Crystal record: Cs2ZnI3Cl (Immm)

This crystal was modelled from Cs2CaI4 (I4/mmm; itself a constructed crystal) by replacing 25% of the I by Cl in an ordered pattern, then replacing Ca by Zn.

We optimised the atoms and lattice with plane-wave r2SCAN in our DFT code, keeping the symmetry. We then ran the hybrid HSE06 (our DFT code) on the result. For comparison we relaxed it with PBEsol (our DFT code).

Computing times, on virtual CPUs of a shared AMD EPYC server
Method | k-points | One run
r2SCAN (our DFT code) | 5×5×5 | 66 s on 1 CPU
PBEsol (our DFT code) | 5×5×5 | 37 s on 1 CPU
r2SCAN+D4 (our DFT code) | 5×5×5 | 26 s on 1 CPU
HLE17 (VASP) | 5×5×5 | not given
DD-RSH-CAM (VASP) | 3×3×3 | not given
HSE06 (our DFT code) | 3×3×3 | 62 s on 1 CPU
One run is the wall time to compute the 7-atom cell from scratch, at fixed geometry with those k-points, plus any analysis of its bands, orbitals and charges, which differs between methods. One run of DD-RSH-CAM (VASP) leaves out the run for its permittivity.

A machine-learned potential finds that this structure, once disturbed, distorts and gains at least 78 meV per atom. Spin-orbit coupling is left out of the properties listed below, though the crystal holds I. The formation energy's elemental references include the I2 molecule.

{"space_group": "Immm (No. 71)", "abc_angstrom": [5.324, 5.803, 18.652], "angles": [90, 90, 90], "sites": [["Zn", "2a", 0, 0, 0], ["Cl", "2b", 0.5, 0, 0], ["I", "2d", 0, 0.5, 0], ["I", "4i", 0, 0, 0.1494], ["Cs", "4i", 0, 0, 0.3609]]}

Property | r2SCAN | HSE06 | PBEsol
Band gap (eV) | 2.14 | 2.70 | 1.74
Formation energy (eV/atom) | −1.511 | n/a | −1.356
Volume per atom (Å³) | 41.16 | n/a | 39.06
Bulk modulus (GPa) | n/a | n/a | 14
Harmonic-mean electron mass (m_e) | 0.501 | n/a | 0.464
Harmonic-mean hole mass (m_e) | 4.13 | n/a | 3.85

In r2SCAN the gap is indirect; the valence edge is mainly I p; the conduction edge is mainly Zn s and I p. The hybrid DD-RSH-CAM in the program VASP disagrees on the band gap, giving 3.91 eV.

At 0 K, r2SCAN finds it unstable, with imaginary vibration at the zone centre (down to 122i cm⁻¹).